Relaxed point defects in Sr2GaTaO6 (I4/m)

Each is one defect in a periodic cell, named by the atoms that it adds and removes. Nearby atoms may have rearranged, and its site needn't be the most stable one. Unless it was free, the lattice is the bulk crystal's, which may come from another functional.

La in place of one Sr atom (Ga6LaO36Sr11Ta6, charge -1), loosely relaxed in r2SCAN:
60
Lattice="-2.7815 -8.3444 3.9618 -8.3444 2.7815 3.9618 -8.3444 -2.7815 -3.9618" pbc="T T T"
Sr -11.113 -2.76 -2.006
O -8.304 -2.699 -2.009
O -9.91 -9.624 -0.075
O -9.925 -3.977 -0.064
O -12.308 -7.153 0.045
O -9.591 -6.762 0.026
Ga -11.128 -5.547 -0.021
O -12.698 -4.371 -0.008
O -7.112 -4.328 -0.032
O -4.346 -4 -0.049
Ta -13.9 -2.797 0.001
Ta -8.334 -2.776 -0.014
O -12.314 -1.593 0.03
O -6.753 -1.567 0.023
O -15.122 -1.243 0.003
O -9.516 -1.167 -0.049
O -3.974 -1.217 -0.006
Ga -11.115 -0.008 -0.011
Ga -5.538 -0.014 0.008
La -10.958 -8.323 1.88
O -11.106 -5.589 1.946
O -16.709 -5.544 1.943
O -13.903 -8.366 1.982
O -8.364 -8.386 2.014
Sr -13.967 -5.574 2.007
Sr -8.328 -5.556 1.963
O -5.534 -5.528 1.963
Sr -16.68 -2.816 1.992
O -13.919 -2.811 1.981
Sr -11.12 -2.816 1.992
O -8.38 -2.803 1.974
Sr -5.555 -2.797 1.979
O -2.819 -2.819 1.976
Sr -13.893 -0.017 1.957
O -11.077 0.014 1.97
Sr -8.342 0.009 1.964
O -5.531 0.038 1.973
O -9.916 -7.18 3.898
O -4.335 -7.138 3.948
O -12.699 -6.776 3.926
O -7.127 -6.786 3.929
Ta -11.132 -5.572 3.945
Ta -5.567 -5.564 3.95
O -9.906 -1.578 3.944
O -7.125 -1.225 3.917
Ga -8.347 2.749 3.94
O -15.467 -7.169 3.965
Ta -16.691 -5.573 3.953
O -9.562 -4.365 3.959
O -15.146 -4.303 4.004
O -12.354 -3.987 3.971
O -6.778 -3.982 3.959
Ga -13.905 -2.781 3.956
Ga -8.347 -2.788 3.951
Ta -11.118 -0.016 3.955
O -9.546 1.195 4.021
Sr -13.901 -5.567 5.917
O -11.149 -5.633 5.949
Sr -8.347 -5.558 5.945
Sr -11.136 -2.803 5.922

La in place of one Sr atom (Ga13LaO78Sr25Ta13, charge +1), relaxed in r2SCAN:
130
Lattice="11.1259 5.563 0 8.3444 -8.3444 -3.9618 -2.7815 -2.7815 -11.8853" pbc="T T T"
La 5.564 -8.346 -13.863
O 8.304 -8.333 -13.866
O 5.556 -5.625 -13.866
O 11.12 -5.566 -13.869
Sr 13.896 -5.577 -13.869
Sr 8.356 -5.549 -13.868
Sr 11.115 -2.776 -13.859
O 13.975 -2.774 -13.864
O 7.106 -9.882 -11.918
Ga 8.354 -8.342 -11.879
O 6.756 -7.153 -11.935
O 12.359 -7.109 -11.884
O 4.019 -6.798 -11.89
O 9.57 -6.79 -11.882
Ta 11.127 -5.56 -11.887
Ta 5.558 -5.546 -11.875
O 1.55 -4.325 -11.892
O 7.115 -4.342 -11.901
O 12.684 -4.329 -11.9
O -1.231 -3.999 -11.879
O 4.332 -4.015 -11.897
O 9.895 -4.009 -11.885
O 15.497 -3.966 -11.93
Ga 2.779 -2.777 -11.885
Ga 8.346 -2.779 -11.887
Ga 13.899 -2.778 -11.877
O 1.217 -1.55 -11.878
O 6.793 -1.553 -11.885
O 12.361 -1.545 -11.893
O 4.01 -1.231 -11.877
O 9.577 -1.228 -11.88
Ta 5.562 -0.001 -11.885
Ta 11.124 0.005 -11.885
O 7.112 1.236 -11.887
Sr 5.564 -8.344 -9.886
O 8.327 -8.341 -9.909
Sr 2.771 -5.565 -9.899
O 5.58 -5.571 -9.91
Sr 8.358 -5.557 -9.894
O 11.134 -5.554 -9.907
Sr 13.895 -5.564 -9.893
Sr 0.016 -2.793 -9.903
O 2.779 -2.788 -9.906
Sr 5.564 -2.77 -9.898
O 8.336 -2.786 -9.905
Sr 11.127 -2.778 -9.901
O 13.911 -2.793 -9.905
Sr 2.792 0 -9.895
O 5.569 0.007 -9.903
Sr 8.342 -0.01 -9.914
O 11.131 0.005 -9.906
O 8.328 2.834 -9.908
Ta 8.346 -8.341 -7.925
O 9.894 -7.108 -7.937
O 7.11 -6.793 -7.921
Ga 5.564 -5.562 -7.923
Ga 11.126 -5.562 -7.926
O 4.018 -4.33 -7.929
O 9.581 -4.326 -7.924
O 15.146 -4.33 -7.923
O 1.233 -4.016 -7.915
O 6.794 -4.014 -7.92
O 12.361 -4.018 -7.909
O 17.926 -4.015 -7.912
Ta 2.783 -2.783 -7.924
Ta 8.342 -2.78 -7.924
Ta 13.909 -2.783 -7.921
O 4.329 -1.544 -7.93
O 9.888 -1.543 -7.93
O 15.457 -1.544 -7.924
O 1.545 -1.233 -7.93
O 7.112 -1.226 -7.923
O 12.672 -1.236 -7.925
Ga 5.563 0.004 -7.922
Ga 11.127 -0.001 -7.926
O 9.577 1.24 -7.938
O 6.794 1.566 -7.921
Ta 8.35 2.771 -7.915
Sr 8.345 -5.557 -5.955
Sr 5.562 -2.766 -5.952
Sr 13.898 0.002 -5.952
O 8.345 2.803 -5.95
O 8.361 -8.327 -5.942
O 5.569 -5.553 -5.937
O 11.105 -5.579 -5.937
Sr 13.919 -5.562 -5.949
O 2.792 -2.778 -5.944
O 8.342 -2.785 -5.939
Sr 11.121 -2.772 -5.949
O 13.914 -2.775 -5.941
Sr 16.692 -2.792 -5.947
Sr 2.784 0.001 -5.944
O 5.562 0 -5.941
Sr 8.346 -0.009 -5.936
O 11.115 -0.002 -5.945
Sr 11.137 2.786 -5.94
O 6.8 -7.105 -3.953
Ta 5.55 -5.566 -3.972
Ta 11.14 -5.556 -3.971
O 12.671 -4.329 -3.961
O 4.345 -4.009 -3.952
O 15.454 -4.014 -3.963
Ga 2.783 -2.777 -3.963
Ga 8.349 -2.774 -3.967
Ga 13.908 -2.78 -3.963
O 6.798 -1.558 -3.955
O 1.236 -1.544 -3.967
O 12.362 -1.547 -3.967
O 4.018 -1.234 -3.957
Ta 5.566 0 -3.961
Ta 11.129 0.003 -3.964
O 7.115 1.235 -3.972
O 12.68 1.234 -3.97
O 4.33 1.547 -3.959
O 9.894 1.551 -3.969
Ga 8.349 2.783 -3.96
O 9.533 -6.753 -3.901
O 7.157 -4.37 -3.921
O 9.889 -4.018 -3.946
O 9.579 -1.236 -3.947
O 15.145 -1.23 -3.942
O 2.775 -2.78 -1.981
Sr 5.554 -2.766 -1.982
Sr 2.786 -0.01 -1.995
O 5.569 0.01 -1.98
Sr 8.348 0.011 -1.99
O 11.133 0.01 -1.982
O 8.341 2.774 -1.98
Sr 11.126 2.784 -1.984
Ga 11.123 5.556 -0.009
